Relaxed structures: In0.1875Al0.8125N/AlN on GaN(0001)

Each layer is strained to the substrate's lattice, and an alloy is one quasirandom cell.

A superlattice of the two layers (Al42In6N48), relaxed in r2SCAN:
96
Lattice="6.364 0 0 -3.182 5.5114 0 0 0 30.0685" pbc="T T T"
N 1.577 0.776 0.535
N 4.787 0.776 0.535
N 0 3.809 0.62
N 3.182 3.824 0.67
In 0 1.84 1.343
In 3.182 1.819 1.298
Al -1.569 4.614 1.254
Al 1.569 4.614 1.254
N -1.458 4.684 3.181
N 1.458 4.684 3.181
N 3.182 1.696 3.432
N 0 1.838 3.504
Al 0 3.717 3.899
In 3.182 3.723 3.898
Al 1.602 0.895 3.966
Al 4.762 0.895 3.966
N 0 3.696 5.818
N 1.593 0.897 5.872
N 4.771 0.897 5.872
N 3.182 3.676 6.026
Al 0 1.845 6.393
Al 3.182 1.822 6.454
Al -1.577 4.587 6.462
Al 1.577 4.587 6.462
N 0 1.854 8.306
N -1.579 4.583 8.332
N 1.579 4.583 8.332
N 3.182 1.839 8.354
Al 1.583 0.905 8.855
Al 4.781 0.905 8.855
Al 0 3.687 8.902
Al 3.182 3.696 8.893
N 1.573 0.776 10.705
N 4.791 0.776 10.705
N 0 3.803 10.795
N 3.182 3.82 10.827
Al -1.572 4.61 11.418
Al 1.572 4.61 11.418
In 0 1.837 11.522
In 3.182 1.819 11.462
N -1.459 4.679 13.348
N 1.459 4.679 13.348
N 3.182 1.694 13.598
N 0 1.837 13.677
Al 1.602 0.89 14.13
Al 4.762 0.89 14.13
Al 0 3.716 14.07
In 3.182 3.721 14.075
N 1.592 0.889 16.03
N 4.772 0.889 16.03
N 0 3.692 15.994
N 3.182 3.672 16.209
Al 0 1.834 16.555
Al 3.182 1.807 16.61
Al -1.575 4.59 16.641
Al 1.575 4.59 16.641
N 0 1.837 18.463
N 3.182 1.817 18.498
N -1.576 4.591 18.517
N 1.576 4.591 18.517
Al 1.588 0.917 19.047
Al 4.776 0.917 19.047
Al 3.182 3.665 19.026
Al 0 3.663 19.062
N 1.587 0.919 20.932
N 4.777 0.919 20.932
N 0 3.665 20.942
N 3.182 3.67 20.921
Al 0 1.832 21.49
Al 3.182 1.835 21.475
Al -1.594 4.59 21.474
Al 1.594 4.59 21.474
N 0 1.834 23.373
N 3.182 1.835 23.362
N -1.592 4.595 23.362
N 1.592 4.595 23.362
Al 1.593 0.919 23.917
Al 4.771 0.919 23.917
Al 0 3.675 23.906
Al 3.182 3.673 23.905
N 1.593 0.922 25.808
N 4.771 0.922 25.808
N 0 3.677 25.789
N 3.182 3.674 25.787
Al 0 1.847 26.35
Al -1.593 4.587 26.337
Al 1.592 4.587 26.337
Al 3.182 1.849 26.359
N 0 1.854 28.24
N -1.594 4.583 28.216
N 1.593 4.583 28.216
N 3.182 1.857 28.256
Al 1.586 0.905 28.754
Al 4.778 0.905 28.754
Al 0 3.696 28.79
Al 3.182 3.704 28.813

A superlattice of the two layers (Al44In4N48), relaxed in r2SCAN:
96
Lattice="6.364 0 0 -3.182 5.5114 0 0 0 30.0685" pbc="T T T"
N 3.182 1.689 0.674
N 0 1.838 0.75
N -1.462 4.672 0.672
N 1.462 4.672 0.672
Al 1.603 0.915 1.317
Al 4.762 0.915 1.317
Al 0 3.69 1.309
In 3.182 3.675 1.314
N 1.595 0.923 3.249
N 4.769 0.923 3.249
N 0 3.682 3.231
N 3.182 3.677 3.442
Al 0 1.848 3.816
Al 3.182 1.83 3.876
Al -1.575 4.601 3.857
Al 1.575 4.601 3.857
N 0 1.856 5.736
N -1.578 4.596 5.744
N 1.578 4.596 5.744
N 3.182 1.843 5.781
Al 1.584 0.911 6.295
Al 4.78 0.91 6.295
Al 0 3.697 6.327
Al 3.182 3.706 6.314
N 1.575 0.783 8.153
N 4.789 0.783 8.153
N 0 3.81 8.234
N 3.182 3.826 8.266
In 3.182 1.828 8.925
Al -1.573 4.615 8.871
Al 1.573 4.615 8.871
In 0 1.845 8.976
N -1.461 4.679 10.817
N 1.461 4.679 10.817
N 3.182 1.697 11.07
N 0 1.838 11.145
Al 0 3.717 11.548
Al 1.602 0.892 11.608
Al 4.762 0.892 11.608
In 3.182 3.723 11.563
N 1.592 0.89 13.524
N 4.772 0.89 13.524
N 0 3.692 13.488
N 3.182 3.673 13.706
Al 0 1.834 14.06
Al 3.182 1.807 14.116
Al -1.575 4.591 14.146
Al 1.575 4.591 14.146
N 0 1.835 15.984
N 3.182 1.816 16.017
N -1.577 4.59 16.034
N 1.577 4.59 16.034
Al 1.588 0.916 16.577
Al 4.776 0.916 16.577
Al 0 3.662 16.59
Al 3.182 3.664 16.556
N 1.587 0.916 18.477
N 4.777 0.916 18.477
N 0 3.663 18.484
N 3.182 3.667 18.464
Al 0 1.831 19.046
Al 3.182 1.834 19.031
Al -1.594 4.586 19.03
Al 1.594 4.586 19.03
N 0 1.832 20.942
N 3.182 1.833 20.932
N -1.592 4.589 20.931
N 1.592 4.589 20.931
Al 1.593 0.913 21.494
Al 4.771 0.913 21.494
Al 0 3.672 21.491
Al 3.182 3.67 21.492
N 1.593 0.914 23.393
N 4.771 0.914 23.393
N 0 3.673 23.391
N 3.182 3.671 23.391
Al 0 1.834 23.943
Al 3.182 1.836 23.953
Al -1.592 4.589 23.952
Al 1.592 4.589 23.952
N 0 1.836 25.836
N 3.182 1.838 25.854
N -1.593 4.59 25.853
N 1.593 4.59 25.853
Al 1.585 0.921 26.402
Al 4.779 0.921 26.402
Al 0 3.666 26.403
Al 3.182 3.673 26.424
N 1.581 0.925 28.295
N 4.783 0.925 28.295
N 0 3.663 28.296
N 3.182 3.674 28.339
Al 0 1.837 28.887
Al 3.182 1.812 28.858
Al -1.569 4.607 28.857
Al 1.569 4.607 28.857
